Relaxed surfaces of Li2Si4O9 (Ccc2)

Miller indices refer to the conventional cell with roughly a = 6.1 Å, b = 24.6 Å, c = 4.9 Å. A slab's termination, or an adsorbate's site, needn't be the most stable one. Unless it was free, the lattice is the bulk crystal's, which may come from another functional.

A (110) slab (8 Li, 36 O and 16 Si atoms), relaxed in r2SCAN with the first 24 atoms held:
60
Lattice="4.8654 0 0 0 12.7091 0 0 0 26.3025" pbc="T T F"
O 4.419 3.745 11.107
Li 2.478 3.559 11.266
O 2.286 11.724 11.316
O 1.986 1.678 11.62
Li 0.045 1.916 11.674
O 4.232 7.513 11.682
Si 2.675 7.754 12.035
O 2.375 9.304 12.323
Si 2.675 10.854 12.611
Li 0.045 3.983 12.972
O 1.986 4.221 13.027
O 4.232 11.095 12.964
O 2.286 6.884 13.33
Li 2.478 2.34 13.38
O 4.419 2.154 13.54
O 1.8 11.325 13.89
Si 2.459 5.403 13.97
Si 0.242 11.277 14.315
O 4.044 5.196 14.387
Si 0.026 1.551 14.926
O 4.719 12.652 15.053
O 1.612 1.928 15.198
O 4.808 10.041 15.294
O 1.612 5.445 15.391
Li 0.104 2.336 7.139
O 1.974 2.611 7.131
Li 2.536 0.783 7.484
O 4.397 0.677 7.639
O 1.865 9.938 7.745
Si 2.469 3.783 8.052
O 4.069 3.718 8.43
Si 0.658 9.881 8.664
Si 0.027 0.075 9.01
O 4.702 11.163 9.143
O 1.619 0.444 9.261
O 0.008 8.591 9.34
O 1.621 4.03 9.439
O 4.709 5.977 9.57
Si 0.018 4.38 9.742
O 4.052 0.699 10.283
Si 0.251 7.338 10.347
Si 2.465 0.493 10.7
O 1.811 7.278 10.737
O 4.749 7.435 15.564
Si 0.025 5.821 15.696
O 4.037 2.179 16.182
Si 0.255 8.82 16.323
Si 2.454 1.999 16.635
O 1.821 8.85 16.7
O 4.402 5.163 17.033
O 2.264 0.497 17.253
Li 2.558 4.949 17.309
O 1.972 3.192 17.527
Li 0.116 3.474 17.621
O 4.234 9.029 17.638
Si 2.675 9.211 18.063
O 2.473 10.832 18.293
Si 3.106 12.283 18.261
O 4.372 0.087 18.932
O 2.224 8.293 19.268

A (132) slab (20 Li, 90 O and 40 Si atoms), relaxed in r2SCAN with the first 55 atoms held:
150
Lattice="13.1763 0 0 4.6415 12.7926 0 0 0 24.8337" pbc="T T F"
O 15.931 11.167 10.413
Li 3.691 2.278 10.513
O 4.713 7.906 10.503
O 1.824 1.42 10.551
Si 7.434 5.301 10.833
Si 6.295 8.133 10.765
O 8.456 11.26 10.753
O 7.451 1.521 10.92
O 10.534 9.678 10.973
O 6.144 4.416 11.08
Si 10.038 11.2 11.094
Si 9.055 1.304 11.264
Si 11.251 8.304 11.39
O 13.878 12.493 11.437
O 12.732 2.362 11.645
Li 12.811 4.337 11.618
O 10.135 7.196 11.721
Si 14.995 11.372 11.719
O 10.894 4.61 11.784
O 2.722 5.266 11.839
Si 0.846 1.475 11.885
Li 6.223 2.705 12.067
O 14.277 9.978 12.063
Li 4.59 4.509 12.244
O 8.349 5.367 12.207
O 5.178 12.716 12.246
O 4.305 2.556 12.349
O 6.498 8.412 12.343
Si 9.953 5.73 12.392
O 14.611 7.419 12.53
O 10.241 11.766 12.593
O 9.311 2.019 12.731
Li 11.178 2.877 12.692
O 12.199 8.505 12.683
Si 13.781 8.732 12.945
O 15.942 11.86 12.933
Si 14.92 5.901 13.013
O 1.761 2.121 13.1
O 4.844 10.278 13.153
O 13.631 5.015 13.26
Si 4.348 11.799 13.274
Si 3.365 1.903 13.444
O 3.547 0.3 13.617
Si 5.562 8.904 13.57
O 7.042 2.961 13.825
Li 7.121 4.936 13.798
O 4.445 7.796 13.901
Si 9.305 11.971 13.899
O 5.204 5.209 13.964
O 10.209 5.865 14.019
Si 8.332 2.074 14.065
Li 13.71 3.304 14.247
O 8.588 10.577 14.243
O 8.023 0.523 14.426
O 2.659 5.966 14.387
O 13.051 10.932 6.2
O 11.02 1.441 7.371
Li 10.895 3.395 7.389
O 9.087 3.886 7.371
Si 13.058 10.118 7.471
Li 8.796 1.893 7.585
O 14.055 4.208 7.57
O 8.08 6.514 7.715
O 12.078 8.891 7.797
Si 11.947 0.356 7.923
Li 4.486 1.386 7.897
O 16.284 11.596 7.894
O 2.66 1.497 8.048
Li 2.413 3.373 7.95
O 6.467 4.382 7.99
Si 7.983 4.823 8.014
O 4.988 7.175 7.992
O 12.48 6.287 8.156
O 7.453 0.89 8.305
Si 13.08 4.806 8.643
O 13.296 0.709 8.697
Si 11.763 7.585 8.71
Si 8.558 7.671 8.691
O 16.422 9.09 8.727
O 8.289 9.293 8.694
O 14.104 10.285 8.688
O 10.135 7.485 8.882
Si 15.7 10.477 8.949
O 6.832 11.853 8.919
Si 1.769 0.664 9.026
O 11.802 3.908 9.012
Si 3.937 7.634 9.067
Li 5.271 3.812 9.266
O 2.721 6.628 9.479
Si 6.588 0.89 9.617
O 5.224 1.748 9.551
O 3.304 4 9.625
Si 7.546 10.556 9.585
O 8.456 4.833 9.683
Li 10.157 3.893 9.944
Li 11.869 2.315 9.962
O 13.946 5.017 10.1
O 10.86 12.113 10.067
Si 2.414 5.196 10.17
O 7.433 7.054 10.233
O 12.264 7.846 10.228
O 6.412 9.635 10.196
O 10.078 1.97 10.267
Li 11.92 4.938 14.01
Li 5.308 3.389 14.225
Si 4.238 6.333 14.532
O 13.912 9.109 14.538
O 11.88 3.146 14.614
O 8.826 8.011 14.596
O 4.507 12.419 14.786
O 3.696 2.613 14.894
O 6.487 9.131 14.861
O 10.28 12.452 15.115
O 9.253 2.756 15.202
Si 9.192 6.567 15.152
Si 8.082 9.365 15.247
O 8.002 5.571 15.509
Si 11.83 12.494 15.516
Si 10.824 2.64 15.728
O 12.47 11.048 15.776
O 11.013 1.004 15.903
Si 13.188 9.607 15.884
Si 16.801 12.708 16.104
O 4.53 6.485 16.188
O 12.056 8.502 16.303
Si 3.538 2.592 16.532
Li 6.448 5.246 16.467
O 10.197 6.649 16.476
Li 8.852 4.042 16.629
O 16.209 11.328 16.665
O 2.315 1.508 16.823
Si 11.672 7.063 16.834
O 8.38 9.528 16.763
O 7.243 0.666 16.889
O 3.562 8.782 17.01
O 4.879 1.783 17.07
Si 6.436 2.022 17.077
O 10.747 3.49 17.062
O 14.252 9.64 17.095
O 7.029 3.438 17.199
O 3.326 3.982 17.16
Si 3.529 7.202 17.221
O 13.141 0.551 17.283
Si 0.9 1.805 17.465
O 12.619 6.087 17.542
Si 15.769 10.036 17.532
Li 12.143 4.27 17.89
Li 1.964 4.809 18.042
O 13.721 3.165 18.088
O 2.681 6.531 18.292

A (112) slab (20 Li, 90 O and 40 Si atoms), relaxed in r2SCAN with the first 63 atoms held:
150
Lattice="12.7091 0 0 2.9495 12.8419 0 0 0 27.0687" pbc="T T F"
O 11.914 4.643 11.338
Si 11.311 6.105 11.251
O 8.146 4.04 11.384
O 2.747 10.59 11.533
Si 3.928 11.642 11.613
Si 8.327 5.622 11.682
O 5.409 10.984 11.695
O 4.563 2.854 11.87
Li 13.574 11.103 11.854
Li 1.033 4.304 12.008
O 12.912 9.287 12.066
O 10.462 1.466 12.235
O 5.808 8.418 12.221
O 7.829 10.086 12.16
O 0.795 2.391 12.26
Si 9.379 10.466 12.328
Li 11.676 3.103 12.5
O 2.496 7.136 12.542
O 10.249 9.12 12.459
Si 6.279 9.933 12.546
O 11.688 6.958 12.615
Li 14.794 9.147 12.655
Si 11.731 8.594 12.861
O 3.721 12.628 12.923
O 3.007 1.105 13.111
Si 1.398 1.288 13.223
Si 4.382 1.935 13.191
O 8.227 0.658 13.294
O 5.617 0.915 13.285
O 8.376 5.819 13.285
Si 9.836 0.606 13.503
O 9.62 11.383 13.636
O 13.388 11.986 13.59
O 1.272 5.09 13.784
Si 6.853 0.122 13.933
O 3.934 5.485 13.947
Si 2.453 6.142 13.865
Li 12.099 5.603 14.105
O 6.038 10.196 14.121
O 11.437 3.788 14.317
Li 15.217 11.647 14.26
O 6.355 4.587 14.411
O 4.334 2.918 14.472
O 11.937 8.809 14.486
O 2.27 9.734 14.512
Si 7.905 4.967 14.579
O 8.775 3.621 14.71
O 1.021 1.637 14.793
Si 4.804 4.434 14.797
Li 13.151 10.446 14.752
O 10.213 1.458 14.867
Li 13.319 3.647 14.906
Si 10.256 3.095 15.112
O 2.247 7.129 15.174
O 4.482 8.448 15.363
Si 5.856 9.278 15.443
O 6.901 0.32 15.536
O 9.702 8.001 15.546
O 7.092 8.258 15.537
Si 2.873 8.631 15.475
O 11.914 6.487 15.841
Si 11.311 7.949 15.754
O 8.146 5.883 15.887
O 2.562 8.749 6.991
O 5.303 9.049 7.259
Li 1.84 6.816 7.418
Si 3.805 9.486 7.49
O 12.768 7.413 7.566
O 7.801 8.421 7.639
Li 13.465 9.078 7.553
Li 1.203 2.591 7.686
O 0.829 0.725 7.775
O 13.524 12.507 7.806
O 2.398 5.179 7.898
O 10.164 7.098 7.946
Li 11.642 1.043 8.012
Si 6.219 7.795 7.999
Si 9.242 8.296 8.223
O 11.668 4.937 8.258
O 3.645 10.85 8.323
Si 11.762 6.491 8.356
O 5.894 12.094 8.504
O 11.168 11.74 8.742
Si 4.226 12.365 8.66
O 8.526 11.814 8.824
Si 12.848 11.652 8.916
O 9.763 9.519 9.075
O 13.266 10.125 9.122
Si 7.215 12.593 9.141
Si 2.418 4.403 9.249
O 1.373 3.189 9.398
O 3.965 3.689 9.394
Si 9.911 11.104 9.431
Li 12.122 3.806 9.585
O 6.097 8.303 9.596
O 11.492 1.875 9.804
O 4.299 1.094 9.922
O 6.338 2.643 9.949
Li 2.273 9.814 9.909
O 11.851 6.997 9.984
O 2.31 7.989 10.051
O 8.841 1.756 10.151
Li 13.095 8.498 10.205
Si 4.714 2.668 10.297
O 4.002 12.614 10.262
Li 0.635 1.861 10.437
O 13.097 12.398 10.439
Si 7.778 2.807 10.525
Si 10.362 1.156 10.62
O 2.254 5.316 10.642
O 4.478 6.6 10.852
Si 5.842 7.42 10.946
O 9.679 6.119 11.009
O 7.069 6.355 11.021
Si 2.856 6.815 10.958
O 9.827 11.321 11.012
O 5.521 12.785 16.029
Si 1.109 0.615 16.128
O 15.532 12.459 16.127
Si 8.323 7.474 16.282
O 4.565 4.616 16.352
Li 13.639 6.135 16.398
Li 10.769 0.134 16.52
O 12.922 11.215 16.51
O 1.161 4.282 16.612
O 5.861 10.28 16.699
O 10.321 3.224 16.751
O 7.87 11.994 16.843
O 2.572 8.913 17.028
O 11.53 9.027 17.034
Li 14.998 10.751 17.037
Si 9.295 12.685 17.003
Si 11.607 10.605 17.057
Si 6.262 11.796 17.141
O 1.14 1.714 17.37
Si 1.819 3.149 17.421
O 10.36 11.477 17.461
Si 9.47 2.317 17.767
O 8.38 7.724 17.842
O 9.933 0.88 18.003
O 6.377 1.116 17.954
Si 4.386 4.509 17.978
Li 3.532 7.628 18.144
O 3.173 3.324 18.182
O 8.151 2.994 18.277
O 5.68 3.681 18.499
O 3.959 5.897 18.541
O 5.77 12.165 18.592
Si 6.668 2.461 18.878
O 6.733 2.113 20.412

A (241) slab (20 Li, 90 O and 40 Si atoms), relaxed in r2SCAN with the first 62 atoms held:
150
Lattice="11.4968 0 0 2.4878 13.3792 0 0 0 27.2691" pbc="T T F"
Li 2.06 9.291 11.223
O 4.41 0.689 11.269
O 6.29 8.314 11.386
O 1.991 1.691 11.485
O 9.799 5.113 11.518
O 10.919 11.265 11.458
O 8.349 11.92 11.495
O 7.679 0.446 11.848
O 3.68 8.152 11.772
O 8.86 8.799 11.827
O 2.535 11.118 11.808
O 10.921 1.502 11.935
O 5.739 11.758 11.882
O 4.124 3.189 12.009
O 7.232 4.924 11.967
O 12.217 5.969 12.082
O 11.973 8.653 12.177
O 3.99 5.726 12.661
Li 8.503 10.424 12.895
Si 12.212 7.314 12.99
Li 11.498 10.35 13.073
O 7.814 2.687 13.203
Si 4.219 4.236 13.221
Si 3.703 7.244 13.156
Si 7.908 1.088 13.304
Si 2.774 11.475 13.332
Si 7.213 4.162 13.397
Li 6.444 8.362 13.434
Si 10.902 1.015 13.479
Si 5.762 11.405 13.499
Li 9.439 8.287 13.611
O 2.78 13.064 13.658
O 2.172 7.311 13.774
O 6.801 10.261 13.847
O 9.37 0.687 13.874
O 5.681 4.11 13.906
O 4.231 10.917 13.884
O 11.059 7.148 14.161
O 4.742 7.796 14.216
O 9.914 10.115 14.196
O 6.049 12.821 14.237
O 6.803 0.498 14.323
O 13.118 10.754 14.271
O 11.503 2.185 14.398
O 3.113 3.921 14.356
O 8.099 4.965 14.471
O 7.855 7.649 14.566
O 11.369 4.722 15.05
Li 4.385 9.42 15.284
Si 8.093 6.311 15.378
Si 11.082 6.241 15.545
Li 7.38 9.346 15.461
O 3.696 1.684 15.592
Si 11.597 3.233 15.61
Si 3.79 0.085 15.693
Si 10.152 10.471 15.721
Si 3.095 3.159 15.785
Li 2.326 7.358 15.823
Si 6.784 0.011 15.868
Si 13.141 10.401 15.888
Li 5.321 7.284 16
O 10.158 12.061 16.047
O 4.858 1.842 7.429
O 10.018 0.018 7.863
O 12.513 7.608 7.927
Li 4.412 0.107 8.032
Si 12.419 5.981 8.263
O 4.779 4.511 8.418
Si 4.748 2.827 8.611
Li 3.176 10.339 8.695
Si 11.934 8.787 8.879
O 3.319 12.16 8.932
O 2.462 5.722 8.983
Li 6.303 10.42 9.026
Si 13.77 13.31 9.018
Si 8.926 0.153 9.088
O 8.61 1.775 9.102
Si 4.013 5.718 9.085
O 10.464 8.867 9.267
O 0.354 1.413 9.424
O 7.6 9.309 9.384
O 13.053 9.757 9.403
O 6.582 12.257 9.395
Si 7.626 2.897 9.513
O 10.032 12.797 9.469
O 3.502 2.581 9.604
O 6.098 2.677 9.617
O 8.232 4.319 9.639
O 11.423 5.884 9.558
O 4.787 6.935 9.67
O 4.559 9.631 9.738
O 12.553 13.104 10.179
O 8.094 6.821 10.258
Si 4.869 8.361 10.625
Si 7.839 8.429 10.645
Li 4.116 11.401 10.627
Li 12.589 11.323 10.69
O 11.912 3.671 10.803
Si 0.53 2.07 10.905
Si 8.344 5.415 10.898
Si 6.886 12.473 10.928
Si 11.341 5.156 11.012
Si 3.514 2.003 11.125
Li 10.443 9.363 11.074
Si 9.878 12.385 11.103
O 9.547 6.319 16.157
O 2.696 9.239 16.227
O 11.601 9.929 16.22
O 7.745 13.057 16.234
O 1.564 3.155 16.328
O 6.877 6.064 16.494
O 12.174 6.797 16.498
O 5.815 9.083 16.534
O 13.471 11.801 16.606
O 8.985 9.765 16.685
O 5.186 12.861 16.701
O 7.438 1.172 16.79
O 10.535 2.894 16.758
O 3.986 4.029 16.788
O 3.244 6.574 17.426
O 7.224 3.67 17.563
Li 3.545 8.437 17.844
Si 3.788 5.164 17.929
Si 6.851 5.192 17.941
O 11.085 0.582 17.994
Si 7.509 2.147 18.121
Li 12.742 6.823 18.138
Si 5.959 9.421 18.103
Si 10.564 2.061 18.159
Si 8.954 9.337 18.231
Si 13.615 12.327 18.155
Si 5.164 12.388 18.285
O 6.05 11.017 18.376
O 5.294 5.325 18.542
O 7.504 8.908 18.645
O 3.637 11.959 18.621
O 9.067 2.189 18.712
O 2.585 4.46 18.919
Li 9.642 5.776 18.895
Si 1.001 4.252 18.957
O 11.615 5.526 19.033
O 7.791 5.94 18.976
O 5.011 8.517 18.99
O 11.752 2.859 19.055
O 12.541 11.724 19.116
O 3.203 0.179 19.226
O 10.171 9.319 19.151
O 6.498 1.698 19.253
Li 6.331 7.216 19.554
Li 11.325 10.654 19.669

A (021) slab (12 Li, 54 O and 24 Si atoms), relaxed in r2SCAN with the first 32 atoms held:
90
Lattice="6.1226 0 0 3.0613 13.2598 0 0 0 27.2361" pbc="T T F"
Si 6.995 7.834 11.154
Si 5.245 1.636 11.556
Li 3.94 8.885 11.589
O 6.64 11.557 11.711
O 4.592 3.08 11.804
O 2.584 4.765 11.85
O 4.051 10.844 11.833
Li 8.305 10.46 12.21
Si 3.939 4.306 12.609
Si 5.25 11.525 12.61
O 4.986 5.524 12.672
O 6.64 7.532 12.739
O 5.645 0.925 12.951
O 4.986 13.07 13.033
O 4.051 7.97 13.314
Si 5.25 6.941 13.417
Si 0.878 0.743 13.819
Li 2.182 7.993 13.852
O 5.605 10.664 13.974
O 1.531 2.188 14.067
O 3.538 3.872 14.113
O 8.195 9.951 14.096
Li 3.94 9.567 14.473
Si 2.183 3.413 14.872
O 1.136 4.631 14.935
Si 6.995 10.633 14.873
O 5.605 6.639 15.002
O 0.477 0.033 15.214
O 7.259 12.177 15.296
O 2.072 7.077 15.577
Si 6.995 6.049 15.68
Si 8.306 13.11 16.082
O 3.996 3.984 7.219
O 1.156 0.036 7.276
O 2.523 6.24 7.281
O 3.785 1.061 7.355
Li 1.958 7.908 7.651
Si 4.169 2.557 7.856
Si 3.741 5.559 7.942
Li 8.819 12.624 7.979
Si 2.37 0.5 8.111
O 5.051 6.52 8.175
O 6.516 8.85 8.22
Li 5.288 10.376 8.22
O 5.593 2.423 8.56
O 3.92 8.994 8.594
O 2.213 2.09 8.775
Si 5.225 8.058 8.781
O 5.758 12.634 9.257
Si 0.807 2.66 9.459
O 3.483 4.94 9.467
Li 2.419 9.825 9.465
O 8.175 11.722 9.474
O 0.977 4.193 9.791
Si 2.16 5.153 10.343
Si 7.027 12.397 10.312
O 1.562 6.611 10.361
O 5.499 7.98 10.471
O 4.235 0.701 10.747
O 0.541 1.783 10.775
O 8.058 9.005 11.138
Li 3.985 7.032 16.163
O 4.537 1.306 16.251
O 6.703 9.86 16.279
O 2.495 2.976 16.416
O 4.279 8.84 16.734
Li 2.249 8.587 16.874
Si 3.771 2.354 17.16
O 6.589 5.533 17.218
Si 5.444 9.76 17.327
O 4.792 3.493 17.627
O 4.758 11.236 17.622
O 8.68 12.681 17.573
O 4.131 6.121 17.944
Si 5.248 5.032 18.023
O 3.053 1.467 18.427
Si 3.462 11.681 18.472
Li 4.181 7.963 18.67
O 2.306 8.074 18.706
O 6.119 9.266 18.704
Li 2.455 6.254 18.816
O 2.516 10.619 19.133
Si 1.732 1.066 19.171
O 5.871 4.692 19.549
O 4.203 12.919 19.46
Si 7.636 9.197 19.572
Si 1.11 3.929 19.739
O 0.914 2.299 19.767
O 2.501 4.531 19.782
O 7.405 9.134 21.079
